Relaxed structures: Fm-3m K2SiF6(110) on F-43m TiPtSn(110)

2 cells of K2SiF6(110) on 3 of TiPtSn(110), with [001] along [1-1-2]; the film is strained by −4.3% and −4.3% in the plane and +4.4% along its normal. The learned potential PET-MAD placed the film on the substrate, for up to three pairs of terminations. DFT then relaxed up to 6 Å on each side of the interface, with the rest of the substrate held and the rest of the film rigid, and the same atoms of each slab alone.

The interface (84 F, 28 K, 33 Pt, 14 Si, 33 Sn and 33 Ti atoms), relaxed in r2SCAN+rVV10:
225
Lattice="4.3688 6.1785 0 -8.7377 6.1785 0 0 0 57.6" pbc="T T F"
Sn 0.004 2.91 6.584
Sn -4.365 9.088 6.584
Sn 0.004 9.088 6.584
Pt -2.181 4.555 6.942
Pt 2.187 4.555 6.942
Ti -4.365 6.031 6.94
Ti 0.003 6.031 6.94
Pt -2.181 10.733 6.942
Ti -4.365 12.209 6.94
Ti -2.183 3.078 8.938
Ti -6.552 9.257 8.938
Ti -2.183 9.257 8.938
Pt -0.001 1.533 8.98
Sn -6.553 6.202 9.015
Sn -2.184 6.202 9.015
Sn 2.184 6.202 9.015
Pt -4.37 7.712 8.98
Pt -0.001 7.712 8.98
Sn 0 3.086 11.151
Pt -2.186 4.632 11.158
Pt 2.183 4.632 11.158
Ti -4.368 6.177 11.172
Ti 0.001 6.177 11.172
Sn -4.369 9.265 11.151
Sn 0 9.265 11.151
Pt -2.186 10.81 11.158
Ti -4.368 12.355 11.172
Pt 0 1.545 13.332
Ti -2.184 3.089 13.332
Ti 2.184 3.089 13.332
Sn -6.553 6.178 13.332
Sn -2.184 6.178 13.332
Sn 2.184 6.179 13.332
Pt -4.369 7.723 13.332
Pt 0 7.723 13.332
Ti -2.184 9.268 13.332
Ti 0 0 15.516
Sn -4.369 3.089 15.516
Sn 0 3.089 15.516
Pt -6.553 4.634 15.516
Pt -2.184 4.634 15.516
Pt 2.184 4.634 15.516
Ti -4.369 6.178 15.516
Ti 0 6.178 15.516
Sn -4.369 9.268 15.516
Pt 0 1.545 17.701
Ti -2.184 3.089 17.701
Ti 2.184 3.089 17.701
Sn -6.553 6.178 17.701
Sn -2.184 6.178 17.701
Sn 2.184 6.179 17.701
Pt -4.369 7.723 17.701
Pt 0 7.723 17.701
Ti -2.184 9.268 17.701
Ti 0 0 19.885
Sn -4.369 3.089 19.885
Sn 0 3.089 19.885
Pt -6.553 4.634 19.885
Pt -2.184 4.634 19.885
Pt 2.184 4.634 19.885
Ti -4.369 6.178 19.885
Ti 0 6.178 19.885
Sn -4.369 9.268 19.885
Pt 0 1.545 22.07
Ti -2.184 3.089 22.07
Ti 2.184 3.089 22.07
Sn -6.553 6.178 22.07
Sn -2.184 6.178 22.07
Sn 2.184 6.179 22.07
Pt -4.369 7.723 22.07
Pt 0 7.723 22.07
Ti -2.184 9.268 22.07
Sn -4.378 3.112 24.224
Pt -2.179 4.631 24.23
Pt 2.199 4.631 24.24
Pt -6.56 4.654 24.248
Ti 0.004 6.17 24.223
Ti 0.006 0.008 24.261
Sn 0.011 3.083 24.277
Ti -4.372 6.184 24.25
Sn -4.359 9.267 24.257
Sn -2.21 6.249 26.344
Ti -2.227 3.106 26.442
Sn -6.538 6.23 26.406
Sn 2.212 6.243 26.357
Pt 0.002 7.725 26.373
Pt 0.023 1.554 26.5
Pt -4.375 7.739 26.461
Ti -6.497 9.288 26.479
Ti -2.185 9.28 26.454
Pt -2.275 4.688 28.408
Ti 0.007 6.219 28.423
Pt -2.199 10.735 28.429
Sn 0.017 3.352 28.466
Pt 2.254 4.77 28.496
Ti -4.402 6.063 28.648
Ti -4.34 12.228 28.602
Sn -4.412 9.115 28.835
Sn -0.01 9.079 28.763
F -8.069 6.727 30.445
F -4.659 5.747 30.815
F -0.962 2.23 30.95
F -2.765 4.25 31.183
F 1.269 2.671 31.573
Si 0.159 1.471 31.906
K -2.895 10.666 31.865
K 1.206 7.864 32.049
F -4.876 3.655 32.092
K -0.461 4.757 32.082
Si -3.841 4.986 32.195
F 3.472 6.404 32.24
K -5.092 8.047 32.158
F -2.881 6.348 32.315
F -7.401 6.872 32.819
F -4.965 5.689 33.24
F -0.381 2.328 33.28
F -3.05 4.269 33.52
F -4.974 10.181 33.846
F 1.329 5.657 33.882
F -0.604 7.065 33.879
F -3.013 8.823 33.866
K 3.708 6.477 35.023
F 1.362 7.762 35.04
K 1.401 3.223 35.1
F -0.602 5.019 35.127
K -2.939 6.367 35.119
Si 0.378 6.393 35.082
F -4.976 8.129 35.058
Si -3.999 9.513 35.062
K -0.663 9.597 35.055
F -3.031 10.89 35.068
F 1.366 5.723 36.285
F -0.577 7.115 36.281
F -3.034 8.825 36.273
F -4.987 10.198 36.254
F -0.595 2.462 36.803
F -3.039 4.175 36.8
F -4.963 5.551 36.803
F -7.408 7.264 36.8
Si 0.369 1.774 38.013
F 1.34 3.158 38.011
Si -4 4.863 38.013
K -0.683 4.924 38.014
F -3.028 6.247 38.011
F 3.767 6.568 38.014
K 1.421 7.889 38.012
K -5.051 8.014 38.014
F -0.602 9.657 38.014
K -2.948 10.978 38.012
F -0.591 2.461 39.227
F -3.036 4.175 39.223
F -4.96 5.55 39.227
F -7.404 7.264 39.223
F 1.33 5.72 39.719
F -0.595 7.096 39.721
F -3.039 8.809 39.719
F -4.963 10.185 39.721
K 1.421 3.255 40.931
F -0.602 5.023 40.933
K -2.948 6.344 40.931
Si 0.369 6.408 40.932
K 3.686 6.469 40.932
F 1.34 7.792 40.93
F -4.971 8.112 40.933
Si -4 9.497 40.932
K -0.683 9.558 40.932
F -3.029 10.881 40.93
F 1.333 5.72 42.141
F -0.591 7.095 42.145
F -3.036 8.809 42.141
F -4.96 10.184 42.145
F -0.595 2.462 42.64
F -3.039 4.175 42.637
F -4.963 5.551 42.64
F -7.408 7.264 42.637
F 1.34 3.158 43.848
F -3.028 6.247 43.848
K 1.421 7.889 43.849
K -2.948 10.978 43.849
Si 0.369 1.774 43.85
Si -4 4.863 43.85
K -0.683 4.924 43.851
F 3.767 6.568 43.851
K -5.051 8.014 43.851
F -0.602 9.657 43.851
F -0.591 2.461 45.064
F -3.036 4.175 45.06
F -4.96 5.55 45.064
F -7.404 7.264 45.06
F 1.34 5.716 45.638
F -0.608 7.098 45.641
F -3.028 8.806 45.638
F -4.977 10.187 45.641
K 1.394 3.223 46.824
F -0.607 5.032 46.845
K -2.975 6.312 46.824
Si 0.37 6.41 46.834
K 3.712 6.5 46.825
F 1.345 7.786 46.839
F -4.976 8.122 46.845
Si -3.999 9.499 46.834
K -0.657 9.589 46.825
F -3.023 10.875 46.839
F 1.339 5.724 48.049
F -3.029 8.813 48.049
F -0.597 7.096 48.051
F -4.966 10.185 48.051
F -0.599 2.455 48.575
F -3.04 4.178 48.574
F -4.968 5.544 48.575
F -7.408 7.267 48.574
K -0.708 4.883 49.721
K 1.445 7.929 49.734
K -5.077 7.973 49.721
K -2.924 11.019 49.734
Si 0.369 1.774 49.823
F 1.353 3.163 49.768
Si -4 4.864 49.823
F -3.016 6.252 49.768
F 3.753 6.563 49.777
F -0.616 9.652 49.777
F -0.624 2.48 50.96
F -3.003 4.162 50.958
F -4.993 5.57 50.96
F -7.372 7.251 50.958

The strained slab of Fm-3m K2SiF6(110) alone (84 F, 28 K and 14 Si atoms), relaxed in r2SCAN+rVV10:
126
Lattice="4.3688 6.1785 0 -8.7377 6.1785 0 0 0 33.6" pbc="T T F"
F -0.608 2.504 6.803
F -2.988 4.186 6.803
F -4.977 5.593 6.803
F -7.357 7.275 6.803
Si 0.385 1.798 7.938
Si -3.984 4.888 7.938
F 1.366 3.185 8.001
K -0.699 4.899 8.019
F -3.003 6.274 8.001
F 3.773 6.591 7.995
K -5.068 7.988 8.019
K 1.469 7.965 8.012
F -0.596 9.68 7.995
K -2.9 11.055 8.012
F -0.584 2.482 9.188
F -3.017 4.201 9.188
F -4.953 5.571 9.188
F -7.386 7.29 9.188
F 1.358 5.746 9.695
F -0.584 7.122 9.695
F -3.01 8.835 9.695
F -4.953 10.211 9.695
K 1.413 3.251 10.905
F -0.588 5.056 10.901
K -2.956 6.34 10.905
Si 0.387 6.433 10.907
K 3.727 6.524 10.905
F 1.361 7.811 10.905
F -4.957 8.145 10.901
Si -3.982 9.522 10.907
K -0.642 9.613 10.905
F -3.008 10.9 10.905
F 1.361 5.741 12.106
F -0.59 7.122 12.106
F -3.008 8.831 12.106
F -4.958 10.211 12.106
F -0.576 2.487 12.671
F -3.02 4.2 12.668
F -4.945 5.576 12.671
F -7.389 7.289 12.668
F -0.584 0.414 13.882
Si 0.388 1.799 13.881
F 1.359 3.183 13.879
F -4.952 3.504 13.882
Si -3.981 4.888 13.881
K -0.664 4.949 13.882
F -3.01 6.272 13.879
K 1.44 7.914 13.88
K -5.033 8.039 13.882
K -2.929 11.003 13.88
F -0.572 2.486 15.095
F -3.017 4.2 15.091
F -4.941 5.575 15.095
F -7.386 7.289 15.091
F 1.349 5.745 15.587
F -0.576 7.121 15.589
F -3.02 8.834 15.587
F -4.945 10.21 15.589
K 1.44 3.28 16.799
F -0.584 5.048 16.801
K -2.929 6.369 16.799
Si 0.387 6.433 16.8
K 3.705 6.494 16.8
F 1.359 7.817 16.798
F -4.952 8.137 16.801
Si -3.981 9.522 16.8
K -0.664 9.583 16.8
F -3.01 10.906 16.798
F 1.352 5.745 18.009
F -0.572 7.12 18.014
F -3.017 8.834 18.009
F -4.941 10.209 18.014
F -0.576 2.487 18.508
F -3.02 4.2 18.505
F -4.945 5.576 18.508
F -7.389 7.289 18.505
F -0.584 0.414 19.719
Si 0.388 1.799 19.718
F 1.359 3.183 19.716
F -4.952 3.504 19.719
Si -3.981 4.888 19.718
K -0.664 4.949 19.719
F -3.01 6.272 19.716
K 1.44 7.914 19.717
K -5.033 8.039 19.719
K -2.929 11.003 19.717
F -0.572 2.486 20.932
F -3.017 4.2 20.928
F -4.941 5.575 20.932
F -7.386 7.289 20.928
F 1.359 5.741 21.506
F -0.59 7.123 21.509
F -3.01 8.831 21.506
F -4.958 10.212 21.509
K 1.412 3.248 22.692
F -0.588 5.058 22.713
K -2.956 6.337 22.692
Si 0.388 6.435 22.702
K 3.731 6.525 22.693
F 1.364 7.811 22.707
F -4.957 8.147 22.713
Si -3.98 9.524 22.702
K -0.638 9.614 22.693
F -3.005 10.9 22.707
F 1.358 5.749 23.917
F -0.578 7.121 23.919
F -3.011 8.838 23.917
F -4.947 10.21 23.919
F -0.58 2.48 24.443
F -3.021 4.203 24.442
F -4.949 5.569 24.443
F -7.39 7.292 24.442
F 1.371 3.188 25.636
K -0.689 4.908 25.589
F -2.997 6.277 25.636
F 3.771 6.588 25.645
K -5.058 7.997 25.589
K 1.463 7.955 25.602
F -0.597 9.678 25.645
K -2.905 11.044 25.602
Si 0.387 1.799 25.691
Si -3.982 4.889 25.691
F -0.606 2.505 26.828
F -2.985 4.186 26.826
F -4.975 5.595 26.828
F -7.354 7.276 26.826
